Relaxed structures: Fm-3m LiF(100) on F-43m CdTe(110)

12 cells of LiF(100) on 3 of CdTe(110), with [010] along [1-1-2]; the film is strained by +0.8% and −5.0% in the plane and +1.8% along its normal. The learned potential PET-MAD placed the film on the substrate, for up to three pairs of terminations. DFT then relaxed up to 6 Å on each side of the interface, with the rest of the substrate held and the rest of the film rigid, and the same atoms of each slab alone.

The interface (30 Cd, 108 F, 108 Li and 30 Te atoms), relaxed in r2SCAN+rVV10:
276
Lattice="4.6152 6.5269 0 -9.2304 6.5269 0 0 0 53.76" pbc="T T F"
Te -4.618 5.041 6.773
Te -0.002 5.041 6.773
Te -4.618 11.568 6.773
Cd -2.311 3.733 7.58
Cd 2.304 3.733 7.58
Cd -2.311 10.26 7.58
Cd -4.616 6.459 9.193
Cd -0.001 6.459 9.193
Cd -4.616 12.986 9.193
Te -6.926 8.105 9.322
Te -2.31 8.105 9.322
Te 2.305 8.106 9.322
Cd -2.308 3.264 11.584
Cd 2.308 3.264 11.584
Te -4.615 4.895 11.584
Te 0 4.895 11.584
Cd -2.308 9.79 11.584
Te -4.615 11.422 11.584
Cd 0 0 13.892
Te -2.308 1.632 13.892
Cd -4.615 6.527 13.892
Cd 0 6.527 13.892
Te -6.923 8.159 13.892
Te -2.308 8.159 13.892
Cd -2.308 3.264 16.199
Cd 2.308 3.264 16.199
Te -4.615 4.895 16.199
Te 0 4.895 16.199
Cd -2.308 9.79 16.199
Te -4.615 11.422 16.199
Cd 0 0 18.507
Te -2.308 1.632 18.507
Cd -4.615 6.527 18.507
Cd 0 6.527 18.507
Te -6.923 8.159 18.507
Te -2.308 8.159 18.507
Cd -2.308 3.264 20.814
Cd 2.308 3.263 20.814
Te -4.615 4.895 20.814
Te 0 4.895 20.814
Cd -2.308 9.79 20.814
Te -4.615 11.422 20.814
Cd 0 0 23.122
Te -2.308 1.632 23.122
Cd -4.615 6.527 23.122
Cd 0 6.527 23.122
Te -6.923 8.159 23.122
Te -2.308 8.159 23.122
Te -4.622 4.848 25.39
Te 0.001 4.841 25.383
Te -4.614 11.383 25.394
Cd -2.315 3.203 25.491
Cd -6.915 9.726 25.489
Cd -2.312 9.724 25.496
Cd 0.002 0.462 27.165
Cd -4.618 6.964 27.18
Cd 0.005 6.968 27.156
Te -2.314 1.783 27.896
Te -6.914 8.315 27.9
Te -2.306 8.293 27.894
F -4.712 6.168 30.945
Li -2.786 2.366 31.041
F -4.333 3.451 31.002
F -1.634 3.993 31.019
F 1.053 4.531 30.996
F -7.404 5.625 30.995
F -2.027 6.7 31.025
F 0.662 7.243 30.994
F -5.094 8.882 31.017
Li -6.639 9.969 31.045
F -5.48 11.61 30.988
F -1.242 1.264 31.055
Li -0.101 2.903 31.086
Li -5.867 4.539 31.068
Li -3.176 5.075 31.068
Li -0.487 5.613 31.093
Li 2.209 6.164 31.07
Li -8.94 6.709 31.119
Li -6.254 7.254 31.067
Li -3.564 7.791 31.066
F -7.805 8.335 31.082
Li -0.872 8.348 31.071
F -2.406 9.441 31.08
Li -3.947 10.514 31.072
F -2.796 2.357 33.048
Li -4.331 3.443 33.037
Li -1.642 3.986 33.046
Li 1.056 4.531 33.048
F -3.178 5.077 33.045
Li -7.404 5.619 33.049
F 2.205 6.161 33.049
Li -2.02 6.712 33.044
Li 0.674 7.256 33.042
Li -5.098 8.887 33.039
Li -2.407 9.43 33.046
Li -5.489 11.6 33.049
Li -1.253 1.272 33.052
F -0.101 2.908 33.066
F -5.862 4.543 33.051
F -0.481 5.621 33.053
Li -4.712 6.167 33.06
F -8.946 6.699 33.068
F -6.248 7.249 33.05
F -3.566 7.79 33.054
Li -7.787 8.346 33.056
F -0.863 8.339 33.055
F -6.634 9.979 33.052
F -3.949 10.522 33.057
F -1.255 1.269 35.067
Li -2.793 2.358 35.067
Li -0.099 2.903 35.069
F -4.33 3.446 35.066
F -1.64 3.99 35.067
Li -5.867 4.532 35.068
F 1.055 4.533 35.069
Li -3.176 5.076 35.068
F -7.404 5.62 35.07
Li -0.483 5.622 35.068
F -4.713 6.164 35.065
Li 2.207 6.164 35.07
Li -8.945 6.707 35.071
F -2.022 6.708 35.066
Li -6.251 7.253 35.068
F 0.671 7.252 35.067
Li -3.56 7.798 35.066
F -7.79 8.341 35.068
Li -0.866 8.34 35.066
F -5.099 8.884 35.067
F -2.406 9.428 35.065
Li -6.635 9.974 35.069
Li -3.946 10.517 35.068
F -5.486 11.603 35.071
Li -1.253 1.269 37.084
F -2.791 2.357 37.084
F -0.099 2.901 37.084
Li -4.33 3.445 37.084
Li -1.637 3.989 37.084
F -5.868 4.532 37.084
Li 1.055 4.533 37.084
F -3.176 5.076 37.084
Li -7.406 5.62 37.084
F -0.484 5.62 37.084
Li -4.714 6.164 37.084
F 2.209 6.164 37.084
F -8.945 6.708 37.084
Li -2.022 6.708 37.084
F -6.253 7.252 37.084
Li 0.67 7.252 37.084
F -3.56 7.796 37.084
Li -7.791 8.34 37.084
F -0.868 8.34 37.084
Li -5.099 8.884 37.084
Li -2.407 9.428 37.084
F -6.637 9.972 37.084
F -3.945 10.516 37.084
Li -5.483 11.603 37.084
F -1.253 1.269 39.104
Li -2.791 2.357 39.104
Li -0.099 2.901 39.104
F -4.33 3.445 39.104
F -1.637 3.989 39.104
Li -5.868 4.532 39.104
F 1.055 4.533 39.104
Li -3.176 5.076 39.104
F -7.406 5.62 39.104
Li -0.484 5.62 39.104
F -4.714 6.164 39.104
Li 2.209 6.164 39.104
Li -8.945 6.708 39.104
F -2.022 6.708 39.104
Li -6.253 7.252 39.104
F 0.67 7.252 39.104
Li -3.56 7.796 39.104
F -7.791 8.34 39.104
Li -0.868 8.34 39.104
F -5.099 8.884 39.104
F -2.407 9.428 39.104
Li -6.637 9.972 39.104
Li -3.945 10.516 39.104
F -5.483 11.603 39.104
Li -1.253 1.269 41.123
F -2.791 2.357 41.123
F -0.099 2.901 41.123
Li -4.33 3.445 41.123
Li -1.637 3.989 41.123
F -5.868 4.532 41.123
Li 1.055 4.533 41.123
F -3.176 5.076 41.123
Li -7.406 5.62 41.123
F -0.484 5.62 41.123
Li -4.714 6.164 41.123
F 2.209 6.164 41.123
F -8.945 6.708 41.123
Li -2.022 6.708 41.123
F -6.253 7.252 41.123
Li 0.67 7.252 41.123
F -3.56 7.796 41.123
Li -7.791 8.34 41.123
F -0.868 8.34 41.123
Li -5.099 8.884 41.123
Li -2.407 9.428 41.123
F -6.637 9.972 41.123
F -3.945 10.516 41.123
Li -5.483 11.603 41.123
F -1.253 1.269 43.143
Li -2.791 2.357 43.143
Li -0.099 2.901 43.143
F -4.33 3.445 43.143
F -1.637 3.989 43.143
Li -5.868 4.532 43.143
F 1.055 4.533 43.143
Li -3.176 5.076 43.143
F -7.406 5.62 43.143
Li -0.484 5.62 43.143
F -4.714 6.164 43.143
Li 2.209 6.164 43.143
Li -8.945 6.708 43.143
F -2.022 6.708 43.143
Li -6.253 7.252 43.143
F 0.67 7.252 43.143
Li -3.56 7.796 43.143
F -7.791 8.34 43.143
Li -0.868 8.34 43.143
F -5.099 8.884 43.143
F -2.407 9.428 43.143
Li -6.637 9.972 43.143
Li -3.945 10.516 43.143
F -5.483 11.603 43.143
Li -1.249 1.272 45.173
F -2.789 2.356 45.166
F -0.097 2.9 45.166
Li -4.326 3.448 45.173
Li -1.634 3.992 45.173
F -5.866 4.532 45.166
Li 1.059 4.536 45.173
F -3.174 5.076 45.166
Li -7.403 5.624 45.173
F -0.482 5.62 45.166
Li -4.71 6.168 45.173
F 2.211 6.164 45.166
F -8.943 6.708 45.166
Li -2.018 6.712 45.173
F -6.251 7.252 45.166
Li 0.674 7.255 45.173
F -3.558 7.796 45.166
Li -7.787 8.343 45.173
F -0.866 8.339 45.166
Li -5.095 8.887 45.173
Li -2.403 9.431 45.173
F -6.635 9.971 45.166
F -3.943 10.515 45.166
Li -5.48 11.607 45.173
Li -2.789 2.354 47.138
Li -0.097 2.898 47.138
Li -5.866 4.53 47.138
Li -3.173 5.074 47.138
Li -0.481 5.618 47.138
Li 2.211 6.162 47.138
Li -8.942 6.706 47.138
Li -6.25 7.25 47.138
Li -3.558 7.793 47.138
Li -0.866 8.337 47.138
Li -6.635 9.969 47.138
Li -3.943 10.513 47.138
F -1.249 1.269 47.22
F -4.325 3.445 47.22
F -1.633 3.989 47.22
F 1.059 4.532 47.22
F -7.402 5.62 47.22
F -4.71 6.164 47.22
F -2.018 6.708 47.22
F 0.674 7.252 47.22
F -7.787 8.34 47.22
F -5.095 8.884 47.22
F -2.403 9.428 47.22
F -5.479 11.603 47.22

The strained slab of Fm-3m LiF(100) alone (108 F and 108 Li atoms), relaxed in r2SCAN+rVV10:
216
Lattice="4.6152 6.5269 0 -9.2304 6.5269 0 0 0 30.24" pbc="T T F"
F -1.247 1.26 7.017
F -4.324 3.436 7.017
F -1.632 3.98 7.017
F 1.061 4.524 7.017
F -7.401 5.612 7.018
F -4.708 6.156 7.017
F -2.016 6.7 7.017
F 0.676 7.244 7.017
F -7.785 8.331 7.018
F -5.093 8.875 7.018
F -2.401 9.419 7.018
F -5.478 11.595 7.018
Li -2.787 2.346 7.076
Li -0.094 2.891 7.077
Li -5.863 4.524 7.078
Li -3.172 5.066 7.076
Li -0.479 5.61 7.077
Li 2.213 6.154 7.077
Li -8.94 6.698 7.077
Li -6.246 7.242 7.078
Li -3.556 7.785 7.077
Li -0.864 8.33 7.076
Li -6.633 9.961 7.078
Li -3.94 10.506 7.077
Li -1.249 1.26 9.048
Li -4.325 3.436 9.048
Li -1.633 3.979 9.048
Li 1.059 4.524 9.05
Li -7.403 5.611 9.049
Li -2.017 6.699 9.049
Li 0.675 7.243 9.048
Li -7.787 8.329 9.048
Li -5.095 8.874 9.049
Li -2.402 9.418 9.047
Li -5.479 11.594 9.048
F -2.786 2.349 9.059
F -0.094 2.892 9.06
F -5.863 4.524 9.06
F -3.17 5.068 9.06
F -0.478 5.612 9.06
Li -4.708 6.156 9.055
F 2.214 6.156 9.06
F -8.94 6.7 9.06
F -6.247 7.244 9.06
F -3.555 7.788 9.06
F -0.863 8.332 9.06
F -6.632 9.963 9.06
F -3.94 10.507 9.06
F -1.248 1.261 11.081
Li -2.788 2.347 11.082
Li -0.096 2.891 11.08
F -4.325 3.437 11.081
F -1.633 3.981 11.081
Li -5.865 4.522 11.079
F 1.06 4.525 11.08
Li -3.172 5.067 11.079
F -7.402 5.613 11.08
Li -0.48 5.611 11.081
F -4.71 6.157 11.08
Li 2.212 6.155 11.08
Li -8.942 6.699 11.081
F -2.017 6.701 11.081
Li -6.25 7.243 11.08
F 0.675 7.245 11.081
Li -3.557 7.788 11.082
F -7.787 8.332 11.08
Li -0.865 8.331 11.08
F -5.094 8.876 11.081
F -2.402 9.42 11.081
Li -6.634 9.962 11.08
Li -3.942 10.507 11.08
F -5.479 11.596 11.08
Li -1.249 1.262 13.102
F -2.788 2.35 13.102
F -0.095 2.894 13.102
Li -4.326 3.438 13.102
Li -1.634 3.982 13.102
F -5.864 4.525 13.102
Li 1.058 4.525 13.102
F -3.172 5.069 13.102
Li -7.403 5.613 13.102
F -0.48 5.613 13.102
Li -4.711 6.157 13.102
F 2.212 6.157 13.102
F -8.941 6.701 13.102
Li -2.018 6.701 13.102
F -6.249 7.245 13.102
Li 0.674 7.245 13.102
F -3.557 7.789 13.102
Li -7.787 8.333 13.102
F -0.865 8.333 13.102
Li -5.095 8.877 13.102
Li -2.403 9.421 13.102
F -6.634 9.964 13.102
F -3.941 10.508 13.102
Li -5.48 11.596 13.102
F -1.249 1.262 15.121
Li -2.788 2.35 15.121
Li -0.095 2.894 15.121
F -4.326 3.438 15.121
F -1.634 3.982 15.121
Li -5.864 4.525 15.121
F 1.058 4.525 15.121
Li -3.172 5.069 15.121
F -7.403 5.613 15.121
Li -0.48 5.613 15.121
F -4.711 6.157 15.121
Li 2.212 6.157 15.121
Li -8.941 6.701 15.121
F -2.018 6.701 15.121
Li -6.249 7.245 15.121
F 0.674 7.245 15.121
Li -3.557 7.789 15.121
F -7.787 8.333 15.121
Li -0.865 8.333 15.121
F -5.095 8.877 15.121
F -2.403 9.421 15.121
Li -6.634 9.964 15.121
Li -3.941 10.508 15.121
F -5.48 11.596 15.121
Li -1.249 1.262 17.14
F -2.788 2.35 17.14
F -0.095 2.894 17.14
Li -4.326 3.438 17.14
Li -1.634 3.982 17.14
F -5.864 4.525 17.14
Li 1.058 4.525 17.14
F -3.172 5.069 17.14
Li -7.403 5.613 17.14
F -0.48 5.613 17.14
Li -4.711 6.157 17.14
F 2.212 6.157 17.14
F -8.941 6.701 17.14
Li -2.018 6.701 17.14
F -6.249 7.245 17.14
Li 0.674 7.245 17.14
F -3.557 7.789 17.14
Li -7.787 8.333 17.14
F -0.865 8.333 17.14
Li -5.095 8.877 17.14
Li -2.403 9.421 17.14
F -6.634 9.964 17.14
F -3.941 10.508 17.14
Li -5.48 11.596 17.14
F -1.249 1.262 19.16
Li -2.788 2.35 19.16
Li -0.095 2.894 19.16
F -4.326 3.438 19.16
F -1.634 3.982 19.16
Li -5.864 4.525 19.16
F 1.058 4.525 19.16
Li -3.172 5.069 19.16
F -7.403 5.613 19.16
Li -0.48 5.613 19.16
F -4.711 6.157 19.16
Li 2.212 6.157 19.16
Li -8.941 6.701 19.16
F -2.018 6.701 19.16
Li -6.249 7.245 19.16
F 0.674 7.245 19.16
Li -3.557 7.789 19.16
F -7.787 8.333 19.16
Li -0.865 8.333 19.16
F -5.095 8.877 19.16
F -2.403 9.421 19.16
Li -6.634 9.964 19.16
Li -3.941 10.508 19.16
F -5.48 11.596 19.16
Li -1.245 1.265 21.19
F -2.786 2.349 21.183
F -0.093 2.893 21.183
Li -4.322 3.441 21.19
Li -1.63 3.985 21.19
F -5.862 4.525 21.183
Li 1.062 4.529 21.19
F -3.17 5.069 21.183
Li -7.399 5.617 21.19
F -0.478 5.613 21.183
Li -4.707 6.16 21.19
F 2.214 6.157 21.183
F -8.939 6.701 21.183
Li -2.015 6.704 21.19
F -6.247 7.245 21.183
Li 0.678 7.248 21.19
F -3.555 7.788 21.183
Li -7.784 8.336 21.19
F -0.863 8.332 21.183
Li -5.091 8.88 21.19
Li -2.399 9.424 21.19
F -6.632 9.964 21.183
F -3.94 10.508 21.183
Li -5.476 11.6 21.19
F -1.245 1.262 23.237
Li -2.785 2.347 23.155
Li -0.093 2.891 23.155
F -4.322 3.438 23.237
F -1.63 3.981 23.237
Li -5.862 4.523 23.155
F 1.062 4.525 23.237
Li -3.17 5.067 23.155
F -7.399 5.613 23.237
Li -0.478 5.611 23.155
F -4.707 6.157 23.237
Li 2.215 6.155 23.155
Li -8.939 6.699 23.155
F -2.014 6.701 23.237
Li -6.247 7.243 23.155
F 0.678 7.245 23.237
Li -3.554 7.786 23.155
F -7.783 8.333 23.237
Li -0.862 8.33 23.155
F -5.091 8.877 23.237
F -2.399 9.421 23.237
Li -6.631 9.962 23.155
Li -3.939 10.506 23.155
F -5.476 11.596 23.237
